Relaxed surfaces of NiNd2In (Cmcm)

Miller indices refer to the conventional cell with roughly a = 3.8 Å, b = 26.4 Å, c = 3.9 Å. A slab's termination, or an adsorbate's site, needn't be the most stable one. Unless it was free, the lattice is the bulk crystal's, which may come from another functional.

A (010) slab (2 In, 4 Nd and 2 Ni atoms), relaxed in RPBE:
8
Lattice="3.8631 0 0 0 3.9698 0 0 0 27.0089" pbc="T T F"
Nd 0 2.977 7.904
In 1.932 0.992 9.763
Nd 0 2.977 11.808
Ni 1.932 0.992 12.779
Ni 1.932 2.977 14.23
Nd 0 0.992 15.201
In 1.932 2.977 17.246
Nd 0 0.992 19.105

A (010) slab with N added as an adsorbate (4 In, 1 N, 8 Nd and 4 Ni atoms), relaxed in RPBE with the first 12 atoms held:
17
Lattice="3.8631 3.9698 0 -3.8631 3.9698 0 0 0 27.0089" pbc="T T F"
Nd 0 2.977 6.654
Nd 0 6.947 6.654
In -1.932 4.962 8.513
In 1.932 4.962 8.513
Nd 0 2.977 10.558
Nd 0 6.947 10.558
Ni -1.932 4.962 11.529
Ni 1.932 4.962 11.529
Ni -1.932 2.977 12.98
Ni 1.932 2.977 12.98
Nd 0 0.992 13.951
Nd 0 4.962 13.951
In -2.009 2.977 15.902
In 1.935 2.977 16.029
Nd -0.141 1.14 17.955
Nd -0.141 4.814 17.955
N -1.441 2.977 18.243

A (010) slab with N added as an adsorbate (4 In, 1 N, 8 Nd and 4 Ni atoms), relaxed in RPBE with the first 12 atoms held:
17
Lattice="3.8631 3.9698 0 -3.8631 3.9698 0 0 0 27.0089" pbc="T T F"
Nd 0 2.977 6.654
Nd 0 6.947 6.654
In -1.932 4.962 8.513
In 1.932 4.962 8.513
Nd 0 2.977 10.558
Nd 0 6.947 10.558
Ni -1.932 4.962 11.529
Ni 1.932 4.962 11.529
Ni -1.932 2.977 12.98
Ni 1.932 2.977 12.98
Nd 0 0.992 13.951
Nd 0 4.962 13.951
In -1.932 2.977 15.923
In 1.932 2.977 16.023
Nd 0 0.992 17.937
Nd 0 4.962 17.937
N -1.932 2.977 18.214
